Relaxed structures from a DFT study of WF6 adsorbed on amorphous Al2O3 with 7.2 OH per nm²

They can include metastable forms and reference structures, such as a clean host or a free molecule. Learned potentials proposed many of the starting structures, and made any amorphous part.

A slab (Al36F6H14O61W), relaxed in r2SCAN+rVV10 with the first 52 atoms held:
118
Lattice="10.3634 0 0 -0.0736 10.699 0 0 0 33" pbc="T T F"
H 0.559 4.656 5
H 9.607 0.713 5.199
H 5.632 10.403 5.731
O 0.467 5.129 5.829
O 9.748 10.666 5.761
H 9.216 6.821 6.071
O 5.081 10.394 6.52
H 5.85 3.325 6.611
H 1.074 0.032 6.696
O 8.667 6.339 6.703
O 9.895 2.857 6.856
O 7.309 9.059 6.923
O 7.394 1.112 7.008
O 5.21 2.731 7.013
O 2.407 3.369 7.13
Al 9.449 4.684 7.081
Al 1.776 5.05 7.104
O 2.843 6.349 7.106
Al 8.641 10.293 7.097
O 1.708 0.529 7.281
Al 1.059 2.227 7.485
Al 5.694 1.061 7.626
O 7.882 4.029 7.639
O 9.609 8.793 7.656
Al 5.698 9.097 7.78
Al 8.473 2.212 7.85
Al 8.071 7.673 7.858
O 3.776 9.044 8.201
Al 3.864 3.176 8.336
O 0.419 4.942 8.326
O 9.387 0.712 8.424
Al 3.141 7.388 8.432
O 4.031 1.361 8.509
O 6.329 7.542 8.528
Al 2.936 10.63 8.5
O 5.972 10.427 8.972
Al 6.879 4.149 9.114
O 0.801 2.328 9.245
O 5.134 4.168 9.174
Al 10.305 8.272 9.16
O 1.593 7.613 9.329
O 9.011 7.104 9.36
O 7.605 2.534 9.503
O 2.728 4.054 9.619
Al 0.226 0.58 9.739
O 4.096 6.629 9.674
Al 0.954 4.024 9.782
O 1.936 10.629 9.955
O 7.274 5.504 10.122
Al 5.875 6.843 10.183
O 9.971 9.604 10.252
Al 4.009 4.947 10.604
Al 5.887 10.121 10.638
Al 8.894 5.934 10.705
O 10.068 4.561 10.957
Al 8.018 1.81 11.094
Al 1.987 7.279 11.08
O 9.737 1.308 11.207
O 6.364 8.448 11.19
O 4.384 10.545 11.481
O 6.88 0.551 11.58
O 2.475 5.655 11.569
O 5.234 5.972 11.622
O 0.273 7.431 11.672
Al 2.552 10.401 11.687
O 4.489 3.601 11.803
Al 10.097 9.142 11.903
O 2.749 8.528 12.064
O 2.289 1.465 12.238
O 7.616 3.103 12.203
O 8.618 5.918 12.52
O 0.899 10.233 12.527
Al 0.401 1.215 12.727
Al 3.498 2.544 12.786
Al 6.006 3.348 12.795
Al 9.698 4.365 12.826
Al 7.06 8.513 12.867
O 8.808 8.613 12.947
Al 5.333 0.234 13.029
O 0.163 2.882 13.348
Al 2.254 5.414 13.301
Al 5.132 6.158 13.326
O 5.06 1.916 13.489
Al 9.945 7.055 13.466
O 0.553 5.527 13.559
O 2.582 3.725 13.786
O 6.492 7.151 13.802
O 6.58 9.983 13.787
O 9.37 0.811 13.903
H 1.648 3.35 13.873
O 6.034 4.724 13.928
O 3.491 6.57 13.889
Al 2.835 8.373 13.94
O 3.814 10.058 13.866
Al 7.643 5.638 14.109
O 0.972 8.06 14.176
O 8.643 4.158 14.393
Al 9.189 2.48 14.647
Al 7.996 10.631 14.68
H 3.747 10.262 14.816
F 1.565 1.179 14.939
O 8.845 6.763 14.946
H 0.817 8.425 15.057
O 7.645 1.594 15.336
H 8.544 7.612 15.342
O 2.995 8.678 15.679
H 6.892 1.915 15.834
O 8.363 9.375 15.813
O 10.261 2.435 16.143
F 3.433 1.119 16.293
H 2.932 7.979 16.328
H 8.997 9.579 16.504
F 2.272 3.177 16.723
W 1.653 1.431 16.825
F 0.404 10.674 16.758
H 9.976 2.989 16.877
F 2.374 0.444 18.212
F 0.778 2.131 18.333

A slab (Al36F6H14O61W), relaxed in r2SCAN+rVV10 with the first 52 atoms held:
118
Lattice="10.3634 0 0 -0.0736 10.699 0 0 0 33" pbc="T T F"
H 0.559 4.656 5
H 9.607 0.713 5.199
H 5.632 10.403 5.731
O 0.467 5.129 5.829
O 9.748 10.666 5.761
H 9.216 6.821 6.071
O 5.081 10.394 6.52
H 5.85 3.325 6.611
H 1.074 0.032 6.696
O 8.667 6.339 6.703
O 9.895 2.857 6.856
O 7.309 9.059 6.923
O 7.394 1.112 7.008
O 5.21 2.731 7.013
O 2.407 3.369 7.13
Al 9.449 4.684 7.081
Al 1.776 5.05 7.104
O 2.843 6.349 7.106
Al 8.641 10.293 7.097
O 1.708 0.529 7.281
Al 1.059 2.227 7.485
Al 5.694 1.061 7.626
O 7.882 4.029 7.639
O 9.609 8.793 7.656
Al 5.698 9.097 7.78
Al 8.473 2.212 7.85
Al 8.071 7.673 7.858
O 3.776 9.044 8.201
Al 3.864 3.176 8.336
O 0.419 4.942 8.326
O 9.387 0.712 8.424
Al 3.141 7.388 8.432
O 4.031 1.361 8.509
O 6.329 7.542 8.528
Al 2.936 10.63 8.5
O 5.972 10.427 8.972
Al 6.879 4.149 9.114
O 0.801 2.328 9.245
O 5.134 4.168 9.174
Al 10.305 8.272 9.16
O 1.593 7.613 9.329
O 9.011 7.104 9.36
O 7.605 2.534 9.503
O 2.728 4.054 9.619
Al 0.226 0.58 9.739
O 4.096 6.629 9.674
Al 0.954 4.024 9.782
O 1.936 10.629 9.955
O 7.274 5.504 10.122
Al 5.875 6.843 10.183
O 9.971 9.604 10.252
Al 4.009 4.947 10.604
Al 5.885 10.121 10.638
Al 8.894 5.934 10.706
O 10.068 4.561 10.957
Al 8.017 1.81 11.094
Al 1.986 7.279 11.08
O 9.737 1.309 11.206
O 6.363 8.449 11.19
O 4.383 10.545 11.482
O 6.879 0.551 11.58
O 2.475 5.655 11.57
O 5.233 5.972 11.622
O 0.272 7.43 11.671
Al 2.55 10.401 11.687
O 4.488 3.601 11.804
Al 10.096 9.141 11.903
O 2.748 8.529 12.064
O 2.288 1.464 12.241
O 7.616 3.103 12.203
O 8.617 5.918 12.52
O 0.897 10.232 12.527
Al 0.399 1.215 12.728
Al 3.497 2.544 12.787
Al 6.005 3.347 12.796
Al 9.697 4.364 12.826
Al 7.059 8.513 12.867
O 8.807 8.612 12.946
Al 5.332 0.233 13.031
O 0.161 2.882 13.348
Al 2.252 5.414 13.301
Al 5.131 6.157 13.326
O 5.059 1.916 13.489
Al 9.943 7.055 13.466
O 0.551 5.526 13.559
O 2.581 3.725 13.786
O 6.491 7.151 13.802
O 6.58 9.982 13.787
O 9.37 0.811 13.905
H 1.647 3.35 13.873
O 6.032 4.724 13.929
O 3.49 6.57 13.89
Al 2.833 8.373 13.94
O 3.814 10.056 13.869
Al 7.641 5.638 14.109
O 0.97 8.059 14.175
O 8.642 4.158 14.393
Al 9.188 2.48 14.648
Al 7.995 10.631 14.68
H 3.749 10.256 14.82
F 1.56 1.182 14.946
O 8.844 6.763 14.946
H 0.821 8.414 15.061
O 7.643 1.594 15.335
H 8.542 7.612 15.342
O 2.986 8.678 15.681
H 6.894 1.912 15.841
O 8.361 9.373 15.813
O 10.256 2.44 16.145
F 3.424 1.112 16.306
H 2.942 7.975 16.327
H 8.998 9.577 16.501
F 2.269 3.176 16.731
W 1.644 1.432 16.833
F 0.391 10.678 16.764
H 9.973 2.998 16.878
F 2.358 0.445 18.224
F 0.767 2.138 18.338

A slab (Al36F6H14O61W), relaxed in r2SCAN+rVV10 with the first 52 atoms held:
118
Lattice="10.3634 0 0 -0.0736 10.699 0 0 0 33" pbc="T T F"
H 0.559 4.656 5
H 9.607 0.713 5.199
H 5.632 10.403 5.731
O 0.467 5.129 5.829
O 9.748 10.666 5.761
H 9.216 6.821 6.071
O 5.081 10.394 6.52
H 5.85 3.325 6.611
H 1.074 0.032 6.696
O 8.667 6.339 6.703
O 9.895 2.857 6.856
O 7.309 9.059 6.923
O 7.394 1.112 7.008
O 5.21 2.731 7.013
O 2.407 3.369 7.13
Al 9.449 4.684 7.081
Al 1.776 5.05 7.104
O 2.843 6.349 7.106
Al 8.641 10.293 7.097
O 1.708 0.529 7.281
Al 1.059 2.227 7.485
Al 5.694 1.061 7.626
O 7.882 4.029 7.639
O 9.609 8.793 7.656
Al 5.698 9.097 7.78
Al 8.473 2.212 7.85
Al 8.071 7.673 7.858
O 3.776 9.044 8.201
Al 3.864 3.176 8.336
O 0.419 4.942 8.326
O 9.387 0.712 8.424
Al 3.141 7.388 8.432
O 4.031 1.361 8.509
O 6.329 7.542 8.528
Al 2.936 10.63 8.5
O 5.972 10.427 8.972
Al 6.879 4.149 9.114
O 0.801 2.328 9.245
O 5.134 4.168 9.174
Al 10.305 8.272 9.16
O 1.593 7.613 9.329
O 9.011 7.104 9.36
O 7.605 2.534 9.503
O 2.728 4.054 9.619
Al 0.226 0.58 9.739
O 4.096 6.629 9.674
Al 0.954 4.024 9.782
O 1.936 10.629 9.955
O 7.274 5.504 10.122
Al 5.875 6.843 10.183
O 9.971 9.604 10.252
Al 4.009 4.947 10.604
Al 5.886 10.121 10.638
Al 8.894 5.934 10.706
O 10.068 4.561 10.957
Al 8.017 1.81 11.094
Al 1.986 7.279 11.08
O 9.737 1.308 11.207
O 6.363 8.448 11.189
O 4.383 10.545 11.482
O 6.879 0.551 11.58
O 2.475 5.655 11.569
O 5.233 5.972 11.622
O 0.272 7.431 11.672
Al 2.55 10.401 11.687
O 4.488 3.601 11.803
Al 10.096 9.142 11.903
O 2.748 8.529 12.064
O 2.288 1.464 12.24
O 7.616 3.103 12.204
O 8.617 5.918 12.52
O 0.898 10.232 12.527
Al 0.399 1.215 12.728
Al 3.497 2.544 12.786
Al 6.005 3.347 12.795
Al 9.697 4.364 12.826
Al 7.058 8.512 12.867
O 8.807 8.612 12.947
Al 5.331 0.233 13.031
O 0.161 2.882 13.348
Al 2.252 5.414 13.301
Al 5.131 6.157 13.326
O 5.058 1.916 13.489
Al 9.944 7.055 13.466
O 0.551 5.527 13.559
O 2.581 3.725 13.786
O 6.491 7.151 13.802
O 6.579 9.982 13.786
O 9.37 0.811 13.904
H 1.647 3.35 13.874
O 6.032 4.724 13.929
O 3.49 6.571 13.89
Al 2.833 8.373 13.94
O 3.813 10.057 13.868
Al 7.641 5.638 14.109
O 0.97 8.059 14.175
O 8.641 4.158 14.393
Al 9.186 2.479 14.648
Al 7.995 10.63 14.68
H 3.746 10.26 14.819
F 1.561 1.181 14.948
O 8.844 6.763 14.946
H 0.82 8.417 15.06
O 7.641 1.593 15.334
H 8.543 7.612 15.342
O 2.987 8.677 15.68
H 6.891 1.912 15.837
O 8.359 9.372 15.813
O 10.252 2.44 16.146
F 3.421 1.113 16.315
H 2.937 7.975 16.328
H 8.99 9.577 16.506
F 2.264 3.178 16.723
W 1.64 1.433 16.835
F 0.383 10.684 16.762
H 9.973 3.007 16.873
F 2.345 0.44 18.226
F 0.77 2.147 18.339

A slab (Al36F6H14O61W), relaxed in r2SCAN+rVV10 with the first 52 atoms held:
118
Lattice="10.3634 0 0 -0.0736 10.699 0 0 0 33" pbc="T T F"
H 0.559 4.656 5
H 9.607 0.713 5.199
H 5.632 10.403 5.731
O 0.467 5.129 5.829
O 9.748 10.666 5.761
H 9.216 6.821 6.071
O 5.081 10.394 6.52
H 5.85 3.325 6.611
H 1.074 0.032 6.696
O 8.667 6.339 6.703
O 9.895 2.857 6.856
O 7.309 9.059 6.923
O 7.394 1.112 7.008
O 5.21 2.731 7.013
O 2.407 3.369 7.13
Al 9.449 4.684 7.081
Al 1.776 5.05 7.104
O 2.843 6.349 7.106
Al 8.641 10.293 7.097
O 1.708 0.529 7.281
Al 1.059 2.227 7.485
Al 5.694 1.061 7.626
O 7.882 4.029 7.639
O 9.609 8.793 7.656
Al 5.698 9.097 7.78
Al 8.473 2.212 7.85
Al 8.071 7.673 7.858
O 3.776 9.044 8.201
Al 3.864 3.176 8.336
O 0.419 4.942 8.326
O 9.387 0.712 8.424
Al 3.141 7.388 8.432
O 4.031 1.361 8.509
O 6.329 7.542 8.528
Al 2.936 10.63 8.5
O 5.972 10.427 8.972
Al 6.879 4.149 9.114
O 0.801 2.328 9.245
O 5.134 4.168 9.174
Al 10.305 8.272 9.16
O 1.593 7.613 9.329
O 9.011 7.104 9.36
O 7.605 2.534 9.503
O 2.728 4.054 9.619
Al 0.226 0.58 9.739
O 4.096 6.629 9.674
Al 0.954 4.024 9.782
O 1.936 10.629 9.955
O 7.274 5.504 10.122
Al 5.875 6.843 10.183
O 9.971 9.604 10.252
Al 4.009 4.947 10.604
Al 5.885 10.12 10.64
Al 8.893 5.936 10.701
O 10.053 4.546 10.951
Al 8.016 1.817 11.089
Al 1.987 7.267 11.082
O 9.743 1.324 11.219
O 6.373 8.45 11.192
O 4.386 10.536 11.496
O 6.883 0.556 11.574
O 2.478 5.651 11.57
O 5.233 5.972 11.622
O 0.263 7.415 11.655
Al 2.552 10.397 11.681
O 4.516 3.564 11.766
Al 10.099 9.119 11.897
O 2.728 8.536 12.059
O 7.636 3.121 12.185
O 2.31 1.426 12.317
O 8.609 5.924 12.512
O 0.881 10.224 12.534
Al 0.405 1.203 12.719
Al 3.493 2.587 12.831
Al 6.012 3.333 12.78
Al 9.671 4.36 12.807
Al 7.066 8.505 12.873
Al 5.358 0.229 13.034
O 8.817 8.611 12.959
O 0.306 2.918 13.33
Al 2.267 5.36 13.315
Al 5.126 6.144 13.327
O 5.073 1.905 13.496
O 0.546 5.511 13.533
Al 9.953 7.036 13.459
H 1.238 3.251 13.66
O 2.638 3.749 13.798
O 6.489 7.146 13.807
O 6.637 9.995 13.781
O 6.045 4.715 13.915
O 3.49 6.577 13.885
Al 2.842 8.34 13.933
O 3.942 9.936 13.906
O 9.427 0.918 13.959
Al 7.639 5.628 14.095
O 0.973 8.043 14.163
O 8.656 4.138 14.348
Al 8.046 10.656 14.663
Al 9.164 2.513 14.867
O 8.852 6.737 14.944
H 3.991 9.983 14.878
H 0.817 8.399 15.047
O 7.597 1.569 15.343
H 8.569 7.583 15.349
F 2.616 1.435 15.395
O 2.956 8.647 15.695
O 8.492 9.415 15.792
H 6.848 1.837 15.877
O 10.169 2.494 16.264
F 4.655 2.92 16.27
H 2.967 7.909 16.303
H 8.937 9.661 16.604
F 4.61 0.427 16.669
H 0.05 3.328 16.663
W 3.4 1.787 17.017
F 2.358 3.262 17.317
F 2.216 0.649 17.821
F 4.203 2.006 18.66
